Relaxed structures from a DFT study of a Si dangling bond (backed by one Ge, one O and one Si) near the interface of HfO2/SiO2 on Si0.75Ge0.25(001) strained to Si

They can include metastable forms and reference structures, such as a clean host or a free molecule. Learned potentials proposed many of the starting structures, and made any amorphous part.

A reaction's end (Ge22H6Hf33O131Si100), relaxed in r2SCAN:
292
Lattice="10.8885 0 0 0 10.8885 0 1.0626 -0.3853 38.1647" pbc="T T T"
O 2.849 2.762 0.085
O 8.319 8.132 0.131
Si 4.056 3.86 0.221
Si 9.483 9.268 0.197
Si 1.6 1.745 0.328
Si 2.007 7.057 0.292
Si 4.08 9.388 0.279
Si 7.212 6.977 0.4
Si 7.511 1.8 0.486
Si 9.152 3.569 0.485
Ge 2.836 0.055 1.541
Si 0.253 8.138 1.497
Si 8.525 0.05 1.634
Si 5.686 2.773 1.607
Si 3.08 5.505 1.636
Ge 5.598 8.179 1.63
Ge 8.312 5.387 1.732
Ge 0.075 2.753 1.765
Si 4.305 1.374 2.936
Ge 1.568 4.21 2.994
Si 9.819 6.788 2.959
Si 1.529 9.52 2.969
Ge 7.03 9.612 2.967
Si 6.926 4.089 3.134
Si 4.345 6.804 3.109
Si 9.776 1.291 3.174
Ge 8.414 8.159 4.345
Si 5.625 0.04 4.371
Ge 2.943 2.736 4.355
Si 8.356 2.711 4.426
Si 0.213 5.506 4.432
Si 2.922 8.198 4.368
Si 5.661 5.472 4.513
Si 0.269 10.842 4.469
Si 1.601 1.367 5.801
Si 6.987 1.365 5.753
Si 4.269 4.104 5.783
Si 9.747 4.094 5.777
Si 7.053 6.83 5.822
Si 1.578 6.851 5.755
Si 4.297 9.547 5.766
Si 9.752 9.518 5.773
Ge 8.368 0.001 7.137
Ge 5.624 2.717 7.143
Si 2.979 0.042 7.163
Si 0.222 2.731 7.158
Ge 2.918 5.48 7.162
Si 8.423 5.472 7.168
Ge 11.081 8.146 7.169
Si 5.67 8.194 7.164
Si 9.75 1.368 8.525
Si 1.556 4.102 8.55
Ge 7.012 4.119 8.537
Si 4.33 6.818 8.544
Ge 1.583 9.566 8.538
Si 4.306 1.369 8.585
Si 9.737 6.797 8.598
Si 7.021 9.534 8.563
Si 5.703 0.028 9.934
Si 11.052 0 9.909
Ge 8.372 2.699 9.947
Si 2.963 2.79 9.902
Si 5.647 5.466 9.943
Si 8.374 8.18 9.944
Si 11.107 5.446 9.95
Ge 2.976 8.175 9.953
Si 1.569 1.391 11.134
Si 9.713 4.11 11.286
Si 1.576 6.806 11.325
Si 7 6.824 11.291
Si 4.385 9.561 11.289
Si 7.016 1.343 11.397
Si 4.327 4.11 11.357
Si 9.71 9.54 11.352
Ge 2.971 0.102 12.517
Ge 11.071 2.655 12.543
Si 2.992 5.532 12.698
Ge 8.345 5.466 12.702
Ge 5.696 8.188 12.748
Si 11.109 8.176 12.683
Si 8.352 -0.026 12.797
Si 5.68 2.731 12.768
Ge 1.579 4.07 13.877
Si 1.654 9.59 13.886
Si 4.304 1.33 14.082
Si 9.785 1.314 14.065
Si 9.76 6.84 14.081
Si 6.999 4.096 14.181
Si 4.253 6.904 14.184
Ge 7.056 9.515 14.35
Si 2.658 2.508 15.228
Si 10.94 5.204 15.234
Si 0.562 0.18 15.307
Si 8.734 2.956 15.331
Si 3.272 8.759 15.352
Si 5.069 10.405 15.396
Si 5.851 5.759 15.46
Si 8.274 7.825 15.63
O 1.586 1.381 15.737
O 9.84 4.093 15.8
O 7.077 6.751 15.9
H 0.829 5.809 16.336
O 3.074 3.312 16.575
O 8.225 2.167 16.671
O 11.223 10.271 16.734
H 5.299 -0.067 16.817
O 2.505 8.653 16.842
O 5.106 5.434 16.875
O 8.93 8.075 17.119
Si 1.296 9.366 17.688
O 6.495 3.557 17.958
Si 2.614 3.364 18.124
Si 7.88 2.732 18.151
O 10.081 5.914 18.153
O 1.093 3.959 18.259
Si 5.333 4.641 18.261
Si 9.81 7.497 18.367
O 11.242 8.259 18.391
O 9.24 3.491 18.643
O 2.717 1.868 18.716
O 3.854 4.192 18.792
Si 10.526 4.494 18.821
H 5 9.274 18.833
O 2.032 10.222 18.869
O 7.454 1.563 19.153
O 5.983 5.531 19.442
O 4.652 8.674 19.508
H 3.695 8.827 19.547
Si 2.11 0.75 19.696
O 9.021 7.732 19.784
O 0.614 1.278 20.049
O 6.742 10.116 20.126
Si 7.577 0.581 20.423
O 10.725 4.742 20.392
O 9.175 0.303 20.571
O 2.978 0.543 21.031
Si 6.359 5.167 20.976
Si 10.431 1.052 21.218
O 7.809 4.53 21.271
Si 9.152 7.992 21.387
Hf 5.901 8.795 21.354
O 5.252 4.126 21.582
O 6.3 6.64 21.672
O 7.116 1.227 21.82
O 3.229 5.74 21.838
O 10.305 8.966 21.785
Hf 9.705 4.471 22.003
O 10.059 2.426 22.067
O 7.775 8.537 22.147
O 9.297 6.581 22.238
O 4.126 8.214 22.186
O 2.821 3.116 22.316
O 1.527 7.689 22.304
Si 3.863 4.335 22.352
O 11.078 0.284 22.49
Si 2.973 7.146 22.581
O 5.361 10.273 22.691
Hf 3.135 1.008 22.967
O 11.283 4.819 23.312
Hf 0.665 9.223 23.296
Hf 7.534 6.63 23.472
O 2.551 9.944 23.461
Hf 6.558 0.825 23.676
O 4.887 1.943 23.731
O 1.585 1.804 23.92
O 3.823 4.56 24.011
O 6.452 4.986 23.98
Hf 10.425 1.528 24.122
O 8.843 4.845 24.1
O 8.403 1.965 24.169
O 3.294 7.145 24.245
Hf 1.824 3.816 24.348
O 5.853 7.571 24.251
Hf 4.437 9.153 24.254
O 11.436 7.808 24.823
Hf 10.399 6.019 24.896
O 8.691 7.428 24.941
O 10.61 10.581 24.885
O 6.208 10.117 25.021
O 3.702 0.329 25.203
Hf 7.492 3.584 25.167
Hf 5.019 5.884 25.161
O 10.977 3.058 25.423
O 1.344 5.458 25.648
O 6.562 1.642 25.69
Hf 4.524 2.178 25.874
O 2.701 2.997 26.072
O 5.574 3.981 26.094
Hf 2.135 7.293 26.173
O 3.689 8.757 26.167
O 6.678 6.239 26.501
O 3.737 5.995 26.682
O 8.581 9.744 26.674
O 9.751 5.971 26.768
Hf 6.797 -0.267 26.893
Hf 8.27 7.56 26.938
Hf 10.5 10.395 26.944
O 1.434 0.752 26.997
O 1.258 9.096 27.025
Hf 3.002 10.45 27.046
O 7.976 3.727 27.064
O 9.907 1.427 27.187
Hf 0.923 2.693 27.32
O 4.673 0.864 27.503
O 6.466 8.798 27.707
Hf 6.492 4.886 28.061
O 1.93 6.885 28.241
O 9.953 7.919 28.175
O 7.246 1.102 28.337
O 10.368 3.888 28.36
Hf 8.857 2.465 28.529
O 2.218 3.773 28.487
O 4.885 3.642 28.621
Hf 3.362 5.451 28.66
O 8.003 6.144 28.72
Hf 9.933 5.83 28.908
O 5.208 6.364 29.015
O 2.754 9.7 29.012
O 10.599 10.311 29.029
Hf 0.814 8.488 29.131
Hf 5.58 1.846 29.359
O 0.91 1.841 29.504
Hf 5.749 8.308 29.542
O 7.282 3.435 29.562
O 5.389 10.463 29.82
O 3.71 1.481 30.053
O 11.045 6.916 30.273
O 9.26 1.851 30.428
Hf 2.342 2.944 30.36
O 2.889 5.087 30.548
O 7.368 8.193 30.52
Hf 10.882 0.466 30.738
Hf 3.58 10.335 30.67
O 9.521 4.637 30.896
O 4.382 8.444 31.041
O 0.91 9.338 31.039
O 5.837 2.472 31.395
Hf 7.913 3.214 31.549
O 1.931 0.832 31.76
O 1.039 3.66 31.814
Si 10.56 4.477 32.113
Si 7.695 8.383 32.09
O 3.487 3.353 32.232
O 7.058 4.901 32.226
Hf 11.149 7.843 32.291
O 9.867 0.066 32.433
O 2.376 7.185 32.417
O 9.155 7.821 32.358
O 7.445 9.928 32.472
Hf 2.496 5.156 32.618
Si 4.819 2.572 32.67
O 7.794 1.682 32.79
O 11.217 5.788 32.779
O 6.484 7.565 32.901
O 3.194 9.811 32.855
O 4.248 1.091 33.047
Si 8.395 0.221 33.079
Si 2.734 0.45 33.146
O 4.709 5.917 33.097
Hf 4.038 7.926 33.109
O 9.741 3.56 33.214
Si 6.359 5.913 33.239
O 5.431 3.294 34.001
O 11.187 8.697 34.085
O 1.913 0.758 34.466
O 2.423 5.165 34.583
O 8.254 0.039 34.704
O 7.174 5.818 34.653
Si 9.965 3.411 34.873
O 3.403 7.582 34.971
O 11.494 2.863 35.212
O 8.775 2.484 35.419
O 9.626 4.891 35.416
O 9.249 7.448 35.396
O 3.477 2.522 35.484
Si 5.104 2.775 35.528
Si 10.749 8.116 35.516
Si 1.944 1.942 35.583
Si 8.478 6.039 35.608
Si 2.428 6.421 35.597
Si 7.794 1.214 35.711
O 6.181 1.541 35.668
O 11.81 6.953 35.885
O 5.442 3.773 36.778
O 10.81 9.194 36.764
O 1.853 1.255 37.049
O 2.843 5.851 37.068
O 7.867 5.967 37.114
O 8.118 0.75 37.217
H 5.796 9.577 37.239
H 10.717 3.625 37.335
O 4.028 7.905 37.969

A reaction's end (Ge22H6Hf33O131Si100), relaxed in r2SCAN:
292
Lattice="10.8885 0 0 0 10.8885 0 1.0626 -0.3853 38.1647" pbc="T T T"
O 2.846 2.761 0.076
O 8.314 8.131 0.124
Si 4.051 3.859 0.222
Si 9.479 9.267 0.2
Si 1.597 1.744 0.326
Si 2.001 7.053 0.293
Si 4.073 9.384 0.275
Si 7.208 6.976 0.4
Si 7.506 1.798 0.486
Si 9.146 3.566 0.482
Ge 2.831 0.051 1.536
Si 0.247 8.134 1.496
Si 8.518 0.047 1.633
Si 5.68 2.77 1.605
Si 3.073 5.502 1.637
Ge 5.591 8.176 1.626
Ge 8.306 5.385 1.728
Ge 0.07 2.749 1.762
Si 4.298 1.37 2.932
Ge 1.561 4.205 2.993
Si 9.811 6.785 2.955
Si 1.524 9.517 2.964
Ge 7.023 9.608 2.965
Si 6.919 4.087 3.129
Si 4.339 6.801 3.106
Si 9.77 1.288 3.172
Ge 8.406 8.154 4.341
Si 5.616 0.036 4.366
Ge 2.936 2.729 4.351
Si 8.348 2.709 4.422
Si 0.204 5.502 4.426
Si 2.915 8.194 4.364
Si 5.654 5.467 4.509
Si 0.263 10.837 4.464
Si 6.978 1.363 5.746
Si 1.568 6.847 5.747
Si 1.593 1.36 5.797
Si 4.261 4.099 5.778
Si 9.738 4.092 5.772
Si 7.045 6.825 5.817
Si 4.289 9.543 5.761
Si 9.745 9.512 5.767
Ge 8.359 -0.002 7.125
Si 0.213 2.726 7.148
Ge 5.613 2.71 7.139
Si 2.97 0.035 7.161
Ge 2.906 5.474 7.151
Si 8.413 5.467 7.165
Ge 11.072 8.139 7.163
Si 5.66 8.189 7.157
Si 9.741 1.365 8.513
Si 1.548 4.094 8.539
Ge 7.002 4.113 8.531
Si 4.315 6.814 8.532
Ge 1.574 9.556 8.535
Si 4.297 1.363 8.584
Si 9.727 6.793 8.595
Si 7.013 9.532 8.55
Si 5.697 0.019 9.929
Si 11.041 -0.005 9.895
Ge 8.361 2.69 9.937
Si 2.949 2.783 9.898
Si 11.101 5.435 9.94
Si 5.627 5.46 9.926
Si 8.364 8.185 9.934
Ge 2.966 8.165 9.953
Si 1.554 1.379 11.128
Si 9.705 4.1 11.273
Si 1.567 6.787 11.321
Si 6.973 6.829 11.261
Si 9.702 9.547 11.342
Si 4.378 9.554 11.285
Si 7.01 1.333 11.392
Si 4.313 4.106 11.35
Ge 2.965 0.096 12.511
Ge 11.049 2.634 12.539
Si 2.977 5.511 12.708
Ge 8.32 5.473 12.65
Ge 5.682 8.176 12.746
Si 11.097 8.17 12.657
Si 8.346 -0.026 12.805
Si 5.669 2.724 12.752
Ge 1.563 4.032 13.877
Si 1.658 9.559 13.861
Si 9.711 6.852 14.026
Si 4.303 1.325 14.076
Si 9.773 1.316 14.093
Si 6.996 4.109 14.135
Si 4.239 6.894 14.19
Ge 7.038 9.51 14.346
Si 2.645 2.474 15.236
Si 10.916 5.239 15.155
Si 0.563 0.131 15.278
Si 8.719 3.004 15.321
Si 5.85 5.746 15.446
Si 3.265 8.748 15.366
Si 5.057 10.402 15.396
Si 8.259 7.822 15.626
O 1.617 1.302 15.734
O 9.839 4.139 15.794
O 7.07 6.737 15.901
O 0.881 6.161 16.212
O 3.023 3.293 16.592
O 8.103 2.28 16.65
O 11.204 10.147 16.653
H 5.298 -0.053 16.804
O 5.128 5.372 16.865
H 1.415 5.729 16.884
O 2.532 8.647 16.864
O 8.915 8.072 17.117
H 10.683 1.851 17.459
H 10.396 1.215 17.698
Si 1.289 9.33 17.679
Si 2.565 3.381 18.14
Si 7.821 2.723 18.178
O 6.407 3.509 18.151
O 1.044 4.017 18.221
O 9.988 5.913 18.233
Si 5.284 4.657 18.296
Si 9.786 7.51 18.375
O 11.229 8.242 18.416
O 9.175 3.493 18.677
O 2.654 1.919 18.783
O 3.777 4.259 18.794
Si 10.464 4.491 18.842
O 1.931 10.283 18.825
O 7.483 1.453 19.095
O 5.916 5.599 19.455
Si 2.048 0.748 19.704
O 8.988 7.78 19.796
O 0.559 1.275 20.1
O 6.656 10.06 20.143
Si 7.525 0.533 20.41
O 10.734 4.683 20.411
O 9.118 0.239 20.627
O 2.925 0.545 21.041
Si 6.372 5.187 20.962
Si 10.373 1.02 21.249
O 7.816 4.524 21.227
Si 9.179 7.992 21.394
Hf 5.986 8.789 21.472
O 5.269 4.15 21.587
O 6.373 6.654 21.677
O 7.053 1.213 21.791
O 3.236 5.744 21.826
O 10.353 8.942 21.774
Hf 9.694 4.448 22.008
O 10.008 2.402 22.09
O 4.136 8.217 22.052
O 9.299 6.569 22.229
O 7.839 8.569 22.227
O 2.841 3.125 22.325
O 1.537 7.683 22.321
Si 3.876 4.351 22.35
O 11.028 0.266 22.525
Si 3 7.17 22.537
O 5.379 10.267 22.735
Hf 3.135 1.018 22.952
O 11.279 4.804 23.313
Hf 0.683 9.219 23.303
Hf 7.57 6.628 23.498
O 2.575 9.94 23.458
Hf 6.567 0.84 23.686
O 4.89 1.944 23.742
O 1.578 1.802 23.9
O 3.83 4.584 24.009
O 6.46 4.995 23.978
Hf 10.423 1.523 24.143
O 8.848 4.852 24.113
O 8.395 1.964 24.172
O 3.336 7.19 24.212
O 5.869 7.602 24.209
Hf 1.835 3.815 24.336
Hf 4.43 9.179 24.287
O 11.453 7.81 24.833
Hf 10.421 6.015 24.903
O 10.629 10.581 24.91
O 8.724 7.438 24.951
O 6.212 10.136 25.046
Hf 5.029 5.906 25.145
O 3.705 0.324 25.22
Hf 7.488 3.591 25.175
O 10.989 3.065 25.426
O 1.372 5.464 25.634
O 6.566 1.657 25.703
Hf 4.53 2.182 25.881
O 2.706 2.997 26.061
O 5.576 3.996 26.09
Hf 2.15 7.3 26.176
O 3.707 8.758 26.191
O 6.693 6.253 26.483
O 3.753 6.007 26.671
O 8.591 9.751 26.685
O 9.778 5.976 26.775
Hf 6.807 -0.261 26.913
Hf 8.288 7.57 26.946
O 1.445 0.758 27.013
O 1.273 9.102 27.034
Hf 10.51 10.398 26.96
O 7.986 3.739 27.065
Hf 3.01 10.457 27.067
O 9.913 1.433 27.188
Hf 0.932 2.698 27.321
O 4.682 0.872 27.513
O 6.481 8.799 27.713
Hf 6.501 4.899 28.053
O 1.939 6.886 28.236
O 9.966 7.93 28.18
O 7.257 1.115 28.347
O 10.38 3.895 28.363
Hf 8.868 2.475 28.536
O 2.233 3.773 28.481
O 4.897 3.651 28.613
Hf 3.372 5.453 28.655
O 8.013 6.156 28.71
Hf 9.945 5.836 28.914
O 5.217 6.37 29.008
O 2.763 9.703 29.029
O 10.61 10.316 29.041
Hf 0.827 8.493 29.141
Hf 5.59 1.862 29.362
O 0.915 1.85 29.508
Hf 5.757 8.311 29.547
O 7.291 3.45 29.561
O 5.403 10.467 29.819
O 3.721 1.489 30.053
O 11.059 6.918 30.274
O 9.268 1.862 30.431
Hf 2.349 2.95 30.36
O 2.898 5.092 30.541
O 7.375 8.188 30.523
Hf 10.892 0.472 30.748
Hf 3.6 10.344 30.68
O 9.528 4.649 30.893
O 4.394 8.451 31.046
O 0.911 9.342 31.049
O 5.842 2.486 31.394
Hf 7.92 3.224 31.552
O 1.94 0.838 31.759
O 1.044 3.669 31.81
Si 10.566 4.485 32.112
Si 7.701 8.386 32.093
O 3.491 3.359 32.23
O 7.063 4.911 32.223
Hf 11.154 7.849 32.301
O 9.871 0.076 32.436
O 2.382 7.192 32.417
O 9.161 7.824 32.36
O 7.452 9.933 32.465
Hf 2.503 5.164 32.617
Si 4.824 2.581 32.67
O 7.794 1.686 32.785
O 11.223 5.793 32.781
O 6.488 7.572 32.907
O 3.203 9.817 32.857
O 4.255 1.096 33.039
Si 8.396 0.227 33.078
Si 2.741 0.456 33.147
O 4.713 5.923 33.094
Hf 4.044 7.931 33.117
O 9.741 3.566 33.208
Si 6.363 5.918 33.239
O 5.434 3.301 34.001
O 11.189 8.705 34.089
O 1.916 0.762 34.464
O 2.428 5.168 34.578
O 8.249 0.042 34.7
O 7.176 5.819 34.652
Si 9.966 3.414 34.87
O 3.405 7.582 34.973
O 11.495 2.866 35.203
O 8.775 2.485 35.41
O 9.627 4.894 35.411
O 9.25 7.45 35.391
O 3.477 2.527 35.476
Si 5.104 2.78 35.529
Si 10.749 8.119 35.519
Si 1.945 1.946 35.581
Si 8.479 6.041 35.609
Si 2.428 6.421 35.599
Si 7.792 1.217 35.71
O 6.18 1.545 35.663
O 11.809 6.953 35.879
O 5.441 3.777 36.778
O 10.81 9.195 36.766
O 1.851 1.258 37.044
O 2.838 5.846 37.067
O 7.866 5.966 37.11
O 8.117 0.752 37.213
H 5.789 9.57 37.232
H 10.709 3.616 37.329
O 4.022 7.9 37.965

A reaction's end (Ge22H6Hf33O131Si100), relaxed in r2SCAN:
292
Lattice="10.8885 0 0 0 10.8885 0 1.0626 -0.3853 38.1647" pbc="T T T"
O 2.838 2.766 0.088
O 8.307 8.136 0.134
Si 4.045 3.863 0.224
Si 9.473 9.271 0.2
Si 1.59 1.749 0.331
Si 1.996 7.059 0.294
Si 4.067 9.391 0.281
Si 7.201 6.98 0.402
Si 7.5 1.802 0.488
Si 9.14 3.573 0.487
Ge 2.824 0.058 1.543
Si 0.241 8.139 1.499
Si 8.514 0.052 1.636
Si 5.675 2.776 1.609
Si 3.068 5.508 1.639
Ge 5.585 8.182 1.63
Ge 8.3 5.39 1.735
Ge 0.063 2.756 1.767
Si 4.292 1.377 2.938
Ge 1.554 4.213 2.996
Si 9.805 6.792 2.961
Si 1.516 9.523 2.97
Ge 7.017 9.616 2.968
Si 6.912 4.093 3.135
Si 4.332 6.808 3.11
Si 9.763 1.295 3.176
Ge 8.399 8.162 4.346
Si 5.611 0.043 4.372
Ge 2.929 2.739 4.356
Si 8.342 2.715 4.428
Si 0.199 5.509 4.434
Si 2.908 8.201 4.369
Si 0.255 -0.044 4.47
Si 5.647 5.475 4.514
Si 1.585 1.37 5.802
Si 6.973 1.369 5.754
Si 4.254 4.107 5.784
Si 9.732 4.098 5.778
Si 7.038 6.833 5.822
Si 1.563 6.855 5.755
Si 9.737 9.521 5.774
Si 4.282 9.55 5.767
Ge 8.353 0.005 7.137
Ge 5.608 2.72 7.143
Si 2.963 0.045 7.164
Si 0.206 2.735 7.158
Ge 2.902 5.483 7.161
Si 8.407 5.475 7.169
Ge 11.065 8.15 7.169
Si 5.653 8.197 7.165
Si 9.733 1.373 8.525
Si 1.539 4.107 8.549
Ge 6.995 4.123 8.538
Si 4.312 6.822 8.545
Ge 1.566 9.57 8.539
Si 4.29 1.373 8.585
Si 9.72 6.801 8.598
Si 7.005 9.538 8.562
Si 5.687 0.032 9.934
Si 11.034 0.004 9.909
Ge 8.354 2.703 9.947
Si 2.945 2.795 9.901
Si 5.629 5.47 9.943
Si 8.356 8.184 9.943
Si 11.089 5.449 9.95
Ge 2.957 8.178 9.954
Si 1.55 1.398 11.132
Si 9.695 4.114 11.287
Si 1.556 6.809 11.326
Si 6.981 6.828 11.29
Si 4.368 9.564 11.287
Si 6.996 1.349 11.397
Si 4.306 4.115 11.357
Si 9.691 9.545 11.35
Ge 2.954 0.107 12.51
Ge 11.053 2.66 12.545
Si 2.971 5.534 12.7
Ge 8.325 5.472 12.701
Ge 5.676 8.191 12.748
Si 11.089 8.181 12.683
Si 8.332 -0.021 12.794
Si 5.657 2.735 12.768
Ge 1.559 4.073 13.884
Si 1.638 9.597 13.876
Si 4.282 1.332 14.08
Si 9.765 1.317 14.063
Si 9.739 6.845 14.082
Si 6.979 4.101 14.18
Si 4.227 6.911 14.184
Ge 7.033 9.524 14.345
Si 2.635 2.503 15.232
Si 10.918 5.21 15.236
Si 0.54 0.177 15.302
Si 8.713 2.96 15.328
Si 3.247 8.767 15.355
Si 5.048 10.411 15.398
Si 5.828 5.767 15.455
Si 8.249 7.835 15.625
O 1.562 1.379 15.743
O 9.817 4.098 15.799
O 7.041 6.771 15.906
H 0.8 5.819 16.34
O 3.063 3.305 16.578
O 8.199 2.175 16.67
O 11.183 10.246 16.707
H 5.288 -0.056 16.813
O 2.47 8.652 16.83
O 5.097 5.446 16.888
O 8.886 8.081 17.125
Si 1.27 9.368 17.686
O 6.494 3.57 17.983
Si 2.586 3.365 18.124
Si 7.879 2.735 18.156
O 1.075 3.984 18.244
O 10.043 5.922 18.159
Si 5.305 4.617 18.252
Si 9.781 7.507 18.366
O 11.211 8.259 18.384
O 9.239 3.492 18.637
O 2.679 1.887 18.737
H 5.635 8.563 18.704
O 3.833 4.19 18.792
Si 10.512 4.507 18.82
O 1.953 10.266 18.842
O 7.447 1.578 19.162
H 5.488 7.084 19.31
O 5.933 5.543 19.449
O 5.284 8.052 19.442
Si 2.063 0.753 19.697
O 8.98 7.747 19.78
O 0.568 1.29 20.06
O 6.665 10.18 20.166
O 10.721 4.746 20.391
Si 7.534 0.623 20.453
O 9.125 0.303 20.61
O 2.926 0.559 21.038
Si 6.372 5.146 20.995
Si 10.397 1.051 21.232
O 7.818 4.493 21.216
Si 9.146 7.992 21.384
Hf 5.929 8.801 21.377
O 5.254 4.115 21.581
O 6.335 6.62 21.677
O 7.086 1.292 21.842
O 3.263 5.758 21.828
O 10.316 8.945 21.77
Hf 9.706 4.47 22.004
O 10.043 2.43 22.083
O 9.271 6.574 22.223
O 4.146 8.233 22.184
O 7.782 8.556 22.165
O 2.821 3.131 22.321
O 1.538 7.69 22.312
Si 3.866 4.345 22.355
O 11.036 0.274 22.502
Si 2.992 7.164 22.572
O 5.306 10.335 22.711
Hf 3.15 1.003 22.96
O 11.283 4.821 23.31
Hf 0.665 9.221 23.295
Hf 7.542 6.639 23.498
O 2.543 9.951 23.475
Hf 6.537 0.845 23.692
O 4.877 1.979 23.759
O 1.585 1.796 23.909
O 3.821 4.579 24.011
O 6.454 4.992 23.976
Hf 10.424 1.524 24.133
O 8.843 4.854 24.102
O 8.403 1.969 24.188
O 3.307 7.159 24.242
O 5.86 7.585 24.248
Hf 1.827 3.808 24.338
Hf 4.436 9.172 24.262
O 11.441 7.807 24.825
Hf 10.41 6.015 24.906
O 8.71 7.437 24.95
O 10.615 10.578 24.896
O 6.224 10.117 25.023
O 3.717 0.328 25.217
Hf 7.492 3.589 25.172
Hf 5.019 5.895 25.158
O 10.982 3.064 25.421
O 1.355 5.459 25.645
O 6.558 1.647 25.706
Hf 4.522 2.187 25.892
O 2.698 3.001 26.069
O 5.576 3.992 26.093
Hf 2.141 7.297 26.172
O 3.694 8.758 26.176
O 6.688 6.242 26.495
O 3.744 6 26.683
O 8.586 9.745 26.687
O 9.759 5.97 26.775
Hf 6.8 -0.267 26.897
Hf 8.277 7.564 26.947
O 1.439 0.756 27.003
O 1.261 9.097 27.031
Hf 10.505 10.397 26.95
O 7.979 3.729 27.068
Hf 3.006 10.451 27.054
O 9.911 1.431 27.188
Hf 0.924 2.696 27.319
O 4.675 0.862 27.517
O 6.468 8.798 27.711
Hf 6.494 4.888 28.058
O 1.932 6.885 28.241
O 9.956 7.919 28.184
O 7.251 1.101 28.344
O 10.37 3.888 28.365
Hf 8.858 2.466 28.534
O 2.222 3.771 28.488
O 4.888 3.636 28.612
Hf 3.361 5.451 28.66
O 8.004 6.146 28.721
Hf 9.935 5.83 28.915
O 5.209 6.363 29.016
O 2.757 9.699 29.02
O 10.601 10.311 29.035
Hf 0.817 8.488 29.136
Hf 5.582 1.845 29.362
O 0.909 1.842 29.51
Hf 5.748 8.308 29.545
O 7.282 3.438 29.563
O 5.392 10.462 29.828
O 3.712 1.482 30.059
O 11.05 6.914 30.278
O 9.26 1.854 30.432
Hf 2.342 2.944 30.363
O 2.892 5.087 30.549
O 7.366 8.191 30.523
Hf 10.882 0.467 30.743
Hf 3.583 10.337 30.676
O 9.52 4.641 30.898
O 4.382 8.444 31.045
O 0.91 9.338 31.045
O 5.835 2.477 31.399
Hf 7.911 3.216 31.551
O 1.931 0.833 31.764
O 1.037 3.663 31.815
Si 10.559 4.479 32.116
Si 7.694 8.383 32.093
O 3.484 3.353 32.237
O 7.057 4.903 32.229
Hf 11.147 7.844 32.296
O 9.865 0.068 32.437
O 2.374 7.187 32.42
O 9.154 7.821 32.361
O 7.444 9.929 32.474
Hf 2.495 5.158 32.619
Si 4.817 2.575 32.673
O 7.791 1.683 32.792
O 11.215 5.789 32.784
O 6.482 7.566 32.906
O 3.195 9.813 32.86
Si 8.392 0.222 33.081
O 4.247 1.093 33.052
O 4.707 5.918 33.099
Hf 4.037 7.927 33.113
Si 2.734 0.451 33.15
O 9.738 3.562 33.216
Si 6.357 5.914 33.241
O 5.427 3.298 34.005
O 11.184 8.699 34.089
O 1.91 0.759 34.469
O 2.42 5.166 34.584
O 8.248 0.04 34.706
O 7.17 5.818 34.656
Si 9.961 3.413 34.875
O 3.4 7.582 34.974
O 11.489 2.864 35.214
O 8.771 2.485 35.42
O 9.621 4.892 35.419
O 9.244 7.449 35.398
O 3.472 2.525 35.487
Si 5.099 2.778 35.53
Si 10.744 8.117 35.518
Si 1.939 1.944 35.585
Si 8.473 6.04 35.611
Si 2.423 6.422 35.599
Si 7.788 1.216 35.713
O 6.176 1.544 35.671
O 11.805 6.954 35.887
O 5.435 3.775 36.781
O 10.803 9.195 36.767
O 1.845 1.257 37.051
O 2.835 5.851 37.071
O 7.86 5.968 37.115
O 8.111 0.753 37.219
H 5.783 9.58 37.24
H 10.706 3.628 37.337
O 4.014 7.909 37.972
